Relaxed structures from a DFT study of randomly placed Al atoms on Ru sites in RuAl (Pm-3m); 6.1 per 100 lattice sites, or 12% of the Ru sites

They can include metastable forms, forms that only their symmetry keeps from distorting, and reference structures, such as a clean host or a free molecule. Many lattices were held, and may come from another functional. Learned potentials proposed many of the starting structures, and made any amorphous part.

A periodic cell (119 Al and 93 Ru atoms), relaxed in PBEsol with the lattice free:
212
Lattice="0.0152 -12.0175 6.0002 2.9787 -6.016 -12.007 14.8734 2.9886 3.0063" pbc="T T T"
Al 4.528 -7.495 -10.387
Ru 2.923 -9.073 -9.047
Ru 5.962 -9.047 -8.98
Ru 2.926 -6.059 -8.997
Ru 9.001 -6.055 -9.007
Ru 11.949 -6.04 -9.017
Ru 5.971 -6.035 -8.844
Al 4.335 -7.637 -7.593
Al 7.571 -7.636 -7.611
Al 4.367 -4.522 -7.621
Al 7.563 -4.513 -7.613
Al 4.494 -13.344 -7.458
Al 4.46 -10.513 -7.464
Al 7.482 -10.505 -7.487
Al 10.455 -7.546 -7.522
Al 13.446 -7.514 -7.542
Al 10.44 -4.538 -7.508
Al 13.338 -4.631 -7.424
Al 16.3 -4.533 -7.296
Ru 3.147 -15.079 -6.101
Al 5.939 -15.105 -6.009
Ru 2.978 -12.023 -5.986
Ru 5.967 -11.998 -5.951
Ru 11.944 -11.984 -6.01
Ru 14.856 -9.07 -5.967
Ru 2.953 -9.024 -5.991
Ru 8.963 -9.019 -6.013
Ru 11.983 -8.995 -6.039
Ru 5.944 -8.868 -6.012
Al 5.926 -6.243 -6.049
Ru 11.907 -6.093 -6.001
Ru 3.081 -6.01 -5.997
Ru 8.857 -6.049 -6.032
Ru 14.862 -6.046 -5.963
Ru 11.906 -3.065 -5.991
Ru 3.158 -2.964 -6.026
Ru 14.808 -2.986 -6.034
Al 5.886 -2.877 -5.991
Ru 8.966 -12.007 -5.882
Ru 8.78 -3.016 -5.927
Al 10.5 -13.61 -4.576
Al 13.336 -13.422 -4.567
Al 7.387 -10.416 -4.597
Al 10.54 -10.411 -4.604
Al 10.455 -4.63 -4.615
Al 1.524 -4.492 -4.559
Al 10.441 -1.515 -4.626
Al 7.453 -13.517 -4.49
Al 4.439 -13.442 -4.456
Al 4.455 -10.488 -4.502
Al 10.408 -7.551 -4.489
Al 16.343 -7.559 -4.464
Al 13.415 -7.529 -4.467
Al 7.488 -4.676 -4.525
Al 13.38 -4.528 -4.474
Al 16.329 -4.515 -4.46
Al 13.343 -1.488 -4.462
Al 16.371 -1.497 -4.484
Al 4.422 -16.665 -4.418
Al 7.507 -16.639 -4.4
Al 13.398 -10.548 -4.449
Al 16.294 -10.469 -4.353
Al 4.344 -7.618 -4.416
Al 7.576 -7.612 -4.403
Al 4.378 -4.524 -4.42
Ru 6.159 -2.974 -3.187
Ru 3.026 -15.026 -3.063
Ru 5.966 -6.013 -3.146
Ru 12.054 -15.05 -3.007
Ru 5.986 -15.04 -3.027
Ru 8.983 -14.973 -3.023
Al 14.818 -15.045 -2.986
Ru 14.91 -12.155 -2.988
Ru 2.937 -11.992 -3.024
Ru 6.074 -12.03 -3.034
Ru 11.776 -12.036 -3.004
Al 9.031 -11.912 -3.016
Ru 8.962 -9.171 -2.978
Ru 5.973 -9.02 -3.015
Ru 11.927 -9.016 -2.999
Ru 8.957 -5.954 -2.98
Ru 11.892 -6.035 -3.021
Ru 14.876 -6.01 -2.977
Ru 3.035 -2.982 -2.999
Ru 11.747 -3.025 -3.027
Ru 14.864 -2.985 -3.014
Ru 2.956 -9.016 -2.871
Ru 14.852 -9.028 -2.938
Ru 2.99 -6.013 -2.901
Al 8.958 -3.177 -2.95
Al 1.406 -10.562 -1.681
Al 1.44 -4.448 -1.733
Al 4.6 -4.394 -1.651
Al 7.47 -13.522 -1.564
Al 4.411 -13.427 -1.646
Al 4.553 -10.625 -1.637
Al 1.359 -7.48 -1.609
Al 4.578 -7.498 -1.644
Al 1.536 -1.485 -1.565
Al 13.343 -1.506 -1.552
Al 10.49 -13.667 -1.459
Al 13.377 -10.576 -1.512
Al 16.366 -10.56 -1.504
Al 7.43 -7.511 -1.516
Al 10.424 -7.533 -1.502
Al 13.387 -7.496 -1.506
Al 16.345 -7.516 -1.492
Al 13.369 -4.506 -1.534
Al 16.369 -4.501 -1.495
Al 4.475 -1.527 -1.478
Al 16.437 -13.495 -1.438
Al 13.306 -13.443 -1.432
Al 7.332 -10.44 -1.443
Al 10.538 -10.402 -1.414
Al 7.33 -4.638 -1.434
Al 10.522 -4.623 -1.416
Al 7.329 -1.532 -1.387
Al 10.523 -1.545 -1.383
Ru 8.952 -12.025 -0.164
Al 3.002 -9.138 -0.181
Al 3.008 -5.811 -0.099
Ru 8.92 -3.05 -0.143
Ru 14.854 -2.989 -0.053
Ru 8.939 -0.043 -0.11
Ru 5.912 -12.105 -0.036
Ru 11.851 -12.03 -0.015
Ru 14.879 -12.049 0.004
Ru 2.872 -11.911 -0.022
Ru 14.825 -9.082 0.049
Ru 8.892 -9.012 -0.021
Ru 11.963 -8.969 0.023
Ru 5.78 -6.035 0.002
Ru 8.93 -6.019 -0.027
Ru 11.919 -6.037 0.025
Ru 14.845 -6.014 0.005
Ru 2.832 -3.153 0.001
Ru 11.913 -3.058 0.009
Ru 5.907 -3.042 -0.01
Ru 5.922 -0.034 0.044
Ru 11.896 -0.02 0.029
Ru 14.876 0.03 -0.049
Ru 5.738 -8.996 0.079
Ru 2.927 -0.018 0.072
Al 7.435 -10.522 1.265
Al 13.398 1.492 1.317
Al 7.521 -13.335 1.423
Al 13.3 -10.641 1.44
Al 16.45 -10.619 1.413
Al 10.444 -10.416 1.403
Al 7.478 -7.455 1.399
Al 13.365 -1.559 1.41
Al 10.349 1.399 1.428
Al 1.63 -13.58 1.537
Al 4.476 -10.637 1.532
Al 1.549 -7.451 1.548
Al 10.392 -7.53 1.517
Al 13.382 -7.449 1.481
Al 7.465 -4.532 1.46
Al 10.412 -4.525 1.497
Al 13.427 -4.494 1.514
Al 4.455 -1.542 1.532
Al 7.485 -1.537 1.467
Al 10.402 -1.53 1.478
Al 7.465 1.486 1.516
Al 4.445 -13.409 1.612
Al 4.427 -7.477 1.585
Al 4.529 -4.448 1.609
Al 1.64 -10.497 1.67
Al 1.492 -4.528 1.72
Ru 3.021 -11.991 3.047
Ru 11.709 -12.01 2.987
Ru 6.181 -11.926 2.99
Ru 14.891 -11.9 3.005
Ru 8.757 -9.162 3.002
Al 14.874 -9.098 3.028
Al 6.007 -9.008 3.045
Ru 11.978 -9.025 2.983
Ru 6.005 -6.084 2.994
Ru 3.01 -6.033 3.005
Ru 8.933 -6.042 2.994
Ru 11.957 -6.011 2.99
Ru 6.038 -3.04 2.976
Ru 8.962 -3.026 2.989
Ru 11.926 -2.969 2.963
Ru 15.021 -2.888 3.005
Ru 12.058 0.099 3
Ru 14.741 2.816 3.005
Al 8.973 -11.835 3.144
Ru 15.063 -6.089 3.138
Al 14.863 -0.03 3.071
Ru 3.065 -9.013 3.273
Al 13.346 -4.427 4.383
Al 1.438 -10.734 4.52
Al 13.266 -10.607 4.529
Al 10.424 -7.499 4.48
Al 13.254 -7.501 4.503
Al 7.471 -4.512 4.506
Al 10.454 -4.529 4.467
Al 4.515 -10.725 4.551
Al 10.521 -10.383 4.607
Al 7.51 -7.436 4.605
Al 4.503 -7.294 4.576
Al 13.298 -1.601 4.588
Al 7.393 -10.484 4.767
Ru 14.861 -8.986 5.865
Ru 5.779 -8.993 5.959
Ru 8.951 -9.013 5.996
Ru 12.025 -5.972 6.04
Al 14.822 -5.927 6.037
Ru 14.843 -3.123 6
Ru 11.91 -8.96 6.098
Al 13.433 -7.533 7.528

A periodic cell (119 Al and 93 Ru atoms), relaxed in PBEsol with the lattice free:
212
Lattice="-3.0155 5.986 -11.9076 3.0094 -11.9778 -5.9553 -15.0648 -2.9963 -0.0049" pbc="T T T"
Ru -0.055 -5.986 -17.656
Al -7.368 -7.358 -16.483
Al -7.618 -4.589 -16.464
Al -4.494 -7.464 -16.36
Al -10.694 -7.38 -16.414
Al -13.529 -7.335 -16.439
Al -4.383 -4.611 -16.402
Al -1.626 -4.367 -16.439
Ru -9.027 -6.078 -14.957
Al -12.115 -3.072 -14.952
Al -8.948 -8.893 -14.89
Ru -15.127 -6.003 -14.914
Ru -2.882 -5.992 -14.866
Al -0.031 -5.929 -14.897
Ru -12.073 -5.781 -14.921
Ru -6.02 -5.804 -14.925
Ru -3.132 -2.997 -14.859
Ru -15.041 -2.922 -14.926
Ru -8.925 -2.947 -14.909
Ru -12.248 -8.92 -14.724
Al -5.961 -3.051 -14.717
Al -10.619 -7.281 -13.45
Al -13.571 -10.686 -13.424
Al -4.491 -7.447 -13.393
Al -13.583 -7.202 -13.406
Al -10.436 -4.521 -13.354
Al -10.452 -1.621 -13.372
Al -1.537 -1.495 -13.378
Al -4.511 1.46 -13.375
Al -1.543 -7.571 -13.328
Al -7.431 -7.359 -13.336
Al -7.609 -4.579 -13.287
Al -4.386 -4.61 -13.273
Al -13.688 -4.504 -13.327
Al -1.58 -4.406 -13.307
Al -16.653 -1.592 -13.314
Al -13.666 -1.62 -13.334
Al -4.437 -1.424 -13.267
Al -7.422 1.531 -13.325
Al -7.528 -1.519 -13.206
Ru -9.18 -8.962 -12.138
Ru 0.167 -5.975 -12.087
Ru -15.016 0.016 -12.05
Ru -6.036 -8.96 -11.958
Al -12.131 -8.913 -11.962
Ru -5.995 -3.038 -11.961
Ru -12.045 -2.934 -11.973
Ru -9.113 0.034 -12.027
Ru -3.009 -9.015 -11.884
Ru 0.026 -8.995 -11.932
Ru -15.106 -5.977 -11.888
Ru -9.056 -6.033 -11.887
Ru -5.994 -5.973 -11.87
Ru -2.946 -6.041 -11.868
Ru -12.052 -5.945 -11.883
Ru -15.094 -2.993 -11.896
Ru -9.03 -2.997 -11.898
Ru -3.037 -2.984 -11.851
Ru -6.04 -0.024 -11.862
Ru -8.988 3.016 -11.934
Ru -5.997 2.956 -11.88
Ru -3.018 2.964 -11.897
Al -12.051 0.005 -11.844
Ru -3.027 -0.01 -11.824
Ru -15.127 3.001 -11.824
Ru -12.06 2.924 -11.665
Al -7.627 -10.31 -10.594
Al -10.571 -10.438 -10.499
Al -4.521 -10.382 -10.513
Al -16.563 1.391 -10.466
Al -13.588 -10.577 -10.399
Al -7.547 -7.503 -10.429
Al -4.526 -7.527 -10.414
Al -1.442 -7.527 -10.446
Al -13.626 -7.356 -10.39
Al -10.504 -7.432 -10.379
Al -13.584 -4.466 -10.401
Al -10.515 -4.473 -10.389
Al -7.539 -4.485 -10.396
Al -4.513 -4.507 -10.381
Al -1.494 -4.507 -10.428
Al -13.649 -1.568 -10.375
Al -10.439 -1.568 -10.36
Al -16.56 -1.492 -10.423
Al -7.507 -1.536 -10.37
Al -4.572 -1.532 -10.357
Al -1.51 -1.503 -10.394
Al -10.303 1.541 -10.415
Al -7.506 1.503 -10.38
Al -4.555 1.473 -10.384
Al -13.794 1.557 -10.357
Al -4.593 4.384 -10.443
Ru -12.04 0.137 -9.156
Ru -12.067 -8.961 -9.095
Ru -11.918 -11.993 -8.963
Al -6.168 -12.004 -8.975
Ru -9.073 -9.064 -8.957
Ru -6.064 -9.089 -8.953
Ru -2.988 -6.07 -8.982
Ru 0.053 -5.968 -9.031
Ru -12.053 -2.953 -8.967
Ru -15.077 -0.002 -8.963
Al -9.191 -11.985 -8.903
Ru 0.032 -9.01 -8.936
Ru -12.056 -5.967 -8.946
Ru -9.053 -6.024 -8.918
Ru -6.057 -5.998 -8.931
Ru -15.092 -3.006 -8.904
Ru -9.016 -3.003 -8.875
Ru -3.012 -3.017 -8.923
Ru -0.027 -2.977 -8.908
Ru -9.042 0.023 -8.934
Ru -6.038 -0.018 -8.867
Ru -3.005 0.007 -8.947
Ru -6.03 2.982 -8.886
Ru -3.047 3.002 -8.948
Ru -9.075 3.079 -8.91
Ru -2.986 -9.156 -8.821
Ru -6.024 -3.026 -8.732
Al -4.618 -7.443 -7.551
Al -1.382 -7.402 -7.61
Al -13.544 -10.466 -7.505
Al -1.238 -10.514 -7.474
Al 1.527 -10.495 -7.451
Al -13.549 -7.469 -7.484
Al -7.629 -4.608 -7.485
Al -4.404 -4.637 -7.528
Al -1.491 -4.551 -7.496
Al -13.556 -4.496 -7.474
Al -10.571 -4.516 -7.453
Al -13.545 -1.485 -7.485
Al -10.57 -1.46 -7.466
Al -1.53 -1.508 -7.458
Al -4.437 -1.429 -7.489
Al -13.573 1.347 -7.489
Al -1.53 1.49 -7.459
Al -10.689 -10.351 -7.41
Al -4.647 -10.431 -7.449
Al -10.576 -7.476 -7.444
Al -7.555 -7.484 -7.439
Al -7.604 -1.402 -7.448
Al -10.472 1.413 -7.392
Al -7.536 1.475 -7.405
Al -4.528 1.459 -7.409
Al -10.683 -13.577 -7.339
Al -7.563 -10.315 -7.347
Ru -2.987 -11.842 -6.18
Ru -6.037 -12.028 -6.146
Ru -9.072 -11.932 -6.135
Al -2.903 -8.953 -6.135
Ru -12.121 -11.972 -5.998
Ru 0.037 -12.013 -5.963
Ru -12.1 -8.937 -5.97
Ru -0.113 -8.927 -5.962
Ru -2.99 -6.161 -5.99
Ru -0.004 -5.99 -6.016
Al -5.981 -3.08 -6.027
Ru -3 -3.061 -6.022
Ru -15.112 -3.008 -6.017
Ru -12.086 -3.008 -6.009
Ru -9.009 -3.003 -5.991
Ru -0.011 -3.003 -5.984
Ru -15.051 0.001 -5.953
Ru -2.991 -0.034 -5.956
Ru -5.964 -8.933 -5.938
Ru -12.095 -5.956 -5.856
Ru -9.06 -5.999 -5.888
Ru -12.069 0 -5.903
Ru -9.056 -8.99 -5.846
Ru -6.028 -5.826 -5.818
Ru -6.009 -0.138 -5.759
Ru -9.057 -0.016 -5.767
Al -10.697 -10.529 -4.587
Al -7.421 -10.541 -4.57
Al -10.593 -7.462 -4.573
Al -13.663 -4.414 -4.555
Al -13.638 -1.603 -4.568
Al -10.622 -1.648 -4.599
Al -13.663 -7.548 -4.55
Al -7.517 -7.47 -4.537
Al -4.529 -7.46 -4.544
Al 1.466 -7.469 -4.483
Al -4.26 -4.555 -4.483
Al -1.475 -4.53 -4.475
Al -10.528 -4.424 -4.512
Al -7.593 -1.608 -4.502
Al -4.296 -1.587 -4.499
Al -1.471 -1.546 -4.474
Al -1.489 1.479 -4.465
Al -4.397 1.553 -4.545
Al -1.395 -7.374 -4.439
Al -7.747 -4.503 -4.405
Ru -5.999 -3.067 -3.111
Al -12.17 -5.983 -2.97
Ru -2.972 -3.064 -2.978
Ru -15.066 -3.012 -2.976
Ru -12.087 -2.997 -2.974
Ru 0.106 -3.003 -2.965
Ru -3.013 -0.058 -3.001
Al -5.852 -0.002 -3.015
Ru -3.076 -6.169 -2.938
Al -5.962 -5.953 -2.942
Ru 0.013 -5.981 -2.949
Ru -9.063 -2.896 -2.921
Ru -9.083 -6.089 -2.782
Al -7.549 -4.331 -1.472
Al -1.472 -1.525 -1.476
Al -13.677 -4.401 -1.382
Al -10.565 -4.331 -1.448
Al -7.476 -1.613 -1.417
Al -4.386 -1.592 -1.445
Al -10.622 -1.645 -1.346

A periodic cell (119 Al and 93 Ru atoms), relaxed in PBEsol with the lattice free:
212
Lattice="0.0028 -6.0115 11.9103 -9.0012 9.0183 5.9535 -11.9995 -9.0147 -2.979" pbc="T T T"
Al -13.225 -7.448 -1.556
Al -10.518 -7.43 -1.458
Ru -14.988 -6.152 -0.159
Ru -9.045 -2.984 -0.145
Ru -12.044 -9.015 -0.01
Ru -12.02 -5.997 0.037
Ru -9.031 -6.035 -0.029
Ru -5.985 -2.984 0.003
Al -7.653 -1.508 1.334
Al -7.625 -4.582 1.365
Al -4.495 -4.642 1.385
Al -1.286 -1.45 1.355
Al -10.489 -7.513 1.482
Al -16.496 -4.532 1.453
Al -13.513 -4.494 1.489
Al -10.494 -4.487 1.488
Al -13.539 -1.519 1.49
Al -10.513 -1.467 1.507
Al -4.513 -1.478 1.493
Al -13.384 -7.397 1.594
Ru -9.008 -9.036 2.948
Al -2.783 -3.095 2.947
Ru -8.925 -2.975 2.927
Ru -11.953 -8.983 2.987
Ru -14.989 -5.982 2.97
Ru -11.972 -5.957 3.013
Ru -9.011 -6.008 2.957
Ru -6.033 -5.819 3.046
Al -6.169 -3.13 2.967
Ru -17.943 -2.978 3.017
Ru -15.014 -3.007 2.983
Ru -12.009 -2.991 2.987
Al -17.985 -0.105 2.998
Ru -12.028 -0.023 3.01
Ru -8.871 -0.009 2.998
Ru -15.208 0.055 3.009
Al -6.221 0.118 2.985
Al -2.826 0.155 2.982
Ru -6.057 2.914 2.972
Ru -9.05 3.007 2.993
Al -13.507 -10.501 4.426
Al -10.459 -10.52 4.448
Al -7.588 -7.553 4.403
Al -13.516 -7.52 4.42
Al -10.471 -7.492 4.448
Al -4.368 -4.568 4.498
Al -16.476 -4.525 4.496
Al -13.518 -4.48 4.463
Al -10.509 -4.476 4.466
Al -7.752 -4.528 4.492
Al -19.563 -1.633 4.546
Al -13.528 -1.512 4.494
Al -10.505 -1.51 4.473
Al -4.522 -1.517 4.464
Al -10.514 1.472 4.463
Al -4.508 1.654 4.542
Al -10.521 4.49 4.475
Al -7.5 4.48 4.469
Al -16.417 -1.61 4.591
Al -7.661 -1.541 4.616
Al -1.321 -1.489 4.592
Al -13.44 1.376 4.557
Al -16.548 1.479 4.623
Al -7.613 1.6 4.569
Al -13.363 4.516 4.604
Ru -6.006 -3.156 5.792
Ru -2.989 -2.995 5.804
Ru -6.011 -0.016 5.789
Ru -2.998 0.007 5.763
Ru -12.002 -12.08 5.905
Ru -14.998 -9.02 5.882
Ru -11.968 -8.98 5.887
Ru -14.991 -6.035 5.945
Ru -12.054 -5.989 5.917
Ru -18.05 -0.045 5.862
Ru -14.981 2.994 5.871
Ru -11.971 2.964 5.937
Ru -8.987 5.977 5.94
Ru -8.968 -9.003 6.021
Ru -8.993 -6.027 5.972
Al -6.013 -5.971 5.964
Ru -17.99 -3.034 5.976
Ru -14.969 -3.043 6.018
Ru -12.026 -3.015 5.978
Ru -9.061 -3.032 5.997
Ru -15.005 -0.003 5.991
Ru -11.987 -0.041 6.008
Ru -9.041 0.002 5.993
Ru -9.006 2.998 5.96
Ru -6 3.027 5.974
Ru -11.981 6.048 6.155
Al -10.541 -10.553 7.302
Al -13.387 -10.412 7.33
Al -16.511 -7.566 7.403
Al -13.508 -7.563 7.43
Al -7.572 -7.488 7.398
Al -10.601 -7.434 7.353
Al -1.577 -4.425 7.39
Al -19.506 -1.532 7.439
Al -16.489 -1.485 7.441
Al -7.488 -1.53 7.402
Al -4.502 -1.51 7.362
Al -16.521 1.51 7.436
Al -13.488 1.509 7.45
Al -7.486 1.506 7.406
Al -4.493 1.483 7.393
Al -10.392 4.394 7.36
Al -16.505 -4.555 7.45
Al -13.509 -4.531 7.481
Al -10.542 -4.523 7.469
Al -7.584 -4.475 7.505
Al -4.388 -4.418 7.5
Al -13.5 -1.498 7.498
Al -10.53 -1.527 7.485
Al -10.503 1.503 7.469
Al -7.481 4.517 7.453
Al -4.339 -7.371 7.564
Ru -6.028 0.008 8.841
Ru -11.969 -11.959 8.887
Ru -8.836 -11.868 8.932
Ru -15.009 -9.179 8.898
Ru -11.872 -9.028 8.915
Ru -15.046 -6.095 8.896
Ru -8.985 -6.138 8.916
Ru -6.005 -6.105 8.883
Ru -12.029 -6.036 8.91
Ru -17.944 -2.988 8.908
Ru -9.005 -3.019 8.924
Ru -6.004 -3.039 8.867
Ru -8.97 0.011 8.898
Ru -8.926 3.019 8.924
Ru -5.988 2.982 8.935
Ru -11.966 3.112 8.929
Al -9.142 -9.016 8.956
Ru -17.997 -6.053 8.951
Ru -2.877 -5.981 9.021
Ru -20.966 -3.027 8.966
Ru -15.027 -3.027 8.954
Ru -2.972 -2.984 9.037
Ru -15.019 0.067 8.955
Ru -9.12 5.982 8.953
Al -5.853 -8.817 9.059
Ru -12.03 -3.018 9.077
Ru -11.989 0.017 9.057
Al -13.527 1.606 10.225
Al -13.618 -4.65 10.324
Al -10.435 -4.62 10.293
Al -13.622 -1.476 10.33
Al -10.406 -1.49 10.287
Al -4.599 -1.436 10.263
Al -10.361 1.619 10.326
Al -16.522 -7.573 10.41
Al -13.517 -7.551 10.399
Al -16.506 -4.546 10.414
Al -7.53 -4.491 10.418
Al -4.574 -4.547 10.368
Al -19.363 -4.423 10.357
Al -16.47 -1.467 10.424
Al -7.542 -1.503 10.391
Al -7.498 1.479 10.434
Al -10.583 -10.589 10.511
Al -13.391 -10.436 10.476
Al -10.617 -7.413 10.494
Al -1.446 -4.465 10.451
Al -10.351 4.39 10.537
Al -7.477 4.496 10.451
Al -7.5 -10.522 10.564
Al -7.503 -7.363 10.552
Al -4.351 -7.355 10.62
Ru -5.998 -2.977 11.839
Al -11.963 0.172 11.772
Ru -14.991 -9.071 11.871
Ru -15.056 -6.042 11.893
Ru -9.047 -5.959 11.908
Ru -12.031 -5.922 11.912
Al -11.996 -3.19 11.875
Ru -17.921 -2.981 11.888
Ru -9.227 -2.984 11.894
Al -3.003 -2.885 11.865
Ru -6.004 -0.055 11.861
Ru -9.154 -0.001 11.91
Ru -12.003 2.926 11.922
Ru -11.987 -8.981 11.955
Ru -18.178 -6.039 12.045
Ru -5.988 -5.981 12.042
Ru -14.801 -2.989 12.018
Ru -14.862 0.158 12.006
Ru -2.927 -5.85 12.116
Ru -8.958 2.98 12.081
Al -16.445 -7.628 13.306
Al -16.522 -4.52 13.252
Al -7.639 -4.356 13.277
Al -4.635 -4.392 13.337
Al -16.438 -1.486 13.26
Al -7.437 1.36 13.323
Al -13.569 -4.765 13.442
Al -19.403 -4.256 13.41
Al -7.558 -1.516 13.361
Al -13.466 -1.394 13.402
Al -10.461 -4.608 13.526
Al -10.488 -1.492 13.519
Al -4.609 -1.48 13.468
Al -10.498 1.507 13.463
Ru -20.777 -5.975 14.727
Ru -12.186 -3.018 14.767
Al -15.007 -3.122 14.943
Ru -12.079 0.017 14.943
Ru -9.042 0.04 14.886
Ru -6.034 -0.034 14.888
Al -8.898 3.034 14.889
Al -7.483 1.26 16.394
Al -10.53 1.453 16.477
